Relaxed point defects in MgN2Be10C4 (P-4m2)

Each is one defect in a periodic cell, named by the atoms that it adds and removes. Nearby atoms may have rearranged, and its site needn't be the most stable one. Unless it was free, the lattice is the bulk crystal's, which may come from another functional.

One N vacancy (Be80C32Mg8N15, net moment 1 μB), relaxed in r2SCAN:
135
Lattice="6.0872 6.0872 0 0 12.1744 0 12.1744 12.1744 13.378" pbc="T T T"
Mg 3.021 3.042 0.003
Mg 3.066 6.089 0.003
Mg 3.066 9.129 0.003
Mg 6.087 9.215 0.027
Mg 3.021 12.176 0.003
Mg 6.087 12.211 0.001
Mg 6.087 15.182 0.001
Mg 6.087 18.177 0.027
N 3.044 4.565 1.468
N 3.072 7.609 1.466
N 3.044 10.653 1.468
N 6.087 10.761 1.481
N 3.015 13.696 1.466
N 6.087 13.696 1.482
N 6.087 16.631 1.481
Be 4.612 7.609 2.278
Be 7.563 7.609 2.278
Be 4.556 10.699 2.288
Be 7.618 10.699 2.288
Be 4.549 13.696 2.308
Be 7.625 13.696 2.308
Be 4.556 16.693 2.288
Be 7.618 16.693 2.288
Be 3.016 3.037 2.428
Be 3.071 6.094 2.428
Be 3.071 9.124 2.428
Be 6.087 9.269 2.418
Be 3.016 12.181 2.428
Be 6.087 12.21 2.429
Be 6.087 15.182 2.429
Be 6.087 18.124 2.418
C 4.583 6.086 3.439
C 4.583 9.132 3.439
C 7.592 9.132 3.439
C 7.592 18.261 3.439
C 4.552 12.185 3.453
C 7.623 12.185 3.453
C 4.552 15.208 3.453
C 7.623 15.208 3.453
Be 6.087 6.086 4.536
Be 4.577 7.609 4.506
Be 7.598 7.609 4.506
Be 6.087 9.132 4.536
Be 9.126 9.129 4.545
Be 4.569 10.659 4.512
Be 7.606 10.659 4.512
Be 6.087 12.182 4.547
Be 9.136 12.176 4.545
Be 4.555 13.696 4.516
Be 7.619 13.696 4.516
Be 6.087 15.211 4.547
Be 9.136 15.216 4.545
Be 4.569 16.733 4.512
Be 7.606 16.733 4.512
Be 9.126 18.263 4.545
C 6.087 7.609 5.608
C 6.087 10.657 5.607
C 9.131 10.653 5.606
C 6.087 13.696 5.61
C 9.14 13.696 5.608
C 6.087 16.735 5.607
C 9.131 16.74 5.606
C 9.122 19.783 5.608
Be 7.606 7.609 6.687
Be 6.087 9.132 6.687
Be 9.127 9.13 6.689
Be 7.608 10.655 6.689
Be 9.134 12.175 6.689
Be 7.611 13.696 6.691
Be 10.656 13.696 6.687
Be 9.134 15.218 6.689
Be 7.608 16.737 6.689
Be 10.653 16.742 6.689
Be 6.087 18.26 6.687
Be 9.127 18.262 6.689
Be 12.174 18.264 6.69
Be 10.651 19.783 6.691
Be 12.174 21.302 6.69
Be 10.653 22.825 6.689
C 7.608 9.132 7.768
C 7.61 12.176 7.768
C 10.654 12.173 7.768
C 7.61 15.217 7.768
C 10.654 15.219 7.768
C 7.608 18.26 7.768
C 10.651 18.263 7.768
C 10.651 21.304 7.768
Be 9.129 9.131 8.835
Be 9.132 12.174 8.835
Be 12.174 12.173 8.837
Be 9.132 15.218 8.835
Be 12.174 15.219 8.837
Be 9.129 18.262 8.835
Be 12.174 18.263 8.836
Be 12.174 21.304 8.836
Be 10.654 13.696 8.868
Be 13.694 13.696 8.868
Be 10.653 16.741 8.867
Be 13.696 16.741 8.867
Be 10.651 19.783 8.867
Be 13.697 19.783 8.867
Be 10.653 22.826 8.867
Be 13.696 22.826 8.867
C 9.131 10.653 9.931
C 9.133 13.696 9.932
C 12.174 13.696 9.932
C 9.131 16.74 9.931
C 12.174 16.742 9.931
C 9.129 19.783 9.932
C 12.174 19.783 9.931
C 12.174 22.824 9.931
Be 12.174 12.175 10.957
Be 12.174 15.218 10.957
Be 15.217 15.218 10.951
Be 12.174 18.262 10.951
Be 15.219 18.261 10.951
Be 12.174 21.304 10.951
Be 15.219 21.305 10.951
Be 15.217 24.349 10.951
Be 10.658 13.696 11.085
Be 13.691 13.696 11.085
Be 10.653 16.743 11.081
Be 13.696 16.743 11.081
Be 10.649 19.783 11.082
Be 13.7 19.783 11.082
Be 10.653 22.824 11.081
Be 13.696 22.824 11.081
N 13.691 15.222 11.909
N 13.7 18.264 11.914
N 16.745 18.258 11.909
N 13.7 21.302 11.914
N 16.745 21.309 11.909
N 13.691 24.345 11.909
N 16.736 24.351 11.914
N 16.736 27.39 11.914
